Relaxed crystal structures

YV3O9 (P21/m), relaxed in HSE06:
{"group": "P2_1/m", "cell": {"a": 4.816, "b": 9.364, "c": 7.252, "beta": 99.66}, "sites": [["Y", "2e", 0.1081, 0.25, 0.0053], ["V", "2e", 0.7535, 0.25, 0.3465], ["V", "4f", 0.4299, 0.5721, 0.2956], ["O", "2e", 0.0896, 0.25, 0.3523], ["O", "2e", 0.6343, 0.25, 0.1188], ["O", "2e", 0.7469, 0.25, 0.742], ["O", "4f", 0.2186, 0.0242, 0.1471], ["O", "4f", 0.2929, 0.1117, 0.7921], ["O", "4f", 0.3726, 0.5918, 0.557]]}

YV3O9 (P21/m), relaxed in HSE06:
{"group": "P2_1/m", "cell": {"a": 5.045, "b": 8.907, "c": 7.45, "beta": 101.6}, "sites": [["Y", "2e", 0.0899, 0.25, -0.0209], ["V", "2e", 0.8147, 0.25, 0.3849], ["V", "4f", 0.4417, 0.5616, 0.2952], ["O", "2e", 0.1295, 0.25, 0.4706], ["O", "2e", 0.7701, 0.25, 0.1586], ["O", "2e", 0.733, 0.25, 0.7416], ["O", "4f", 0.2143, 0.0414, 0.164], ["O", "4f", 0.3251, 0.0995, 0.8192], ["O", "4f", 0.3519, 0.5851, 0.5473]]}
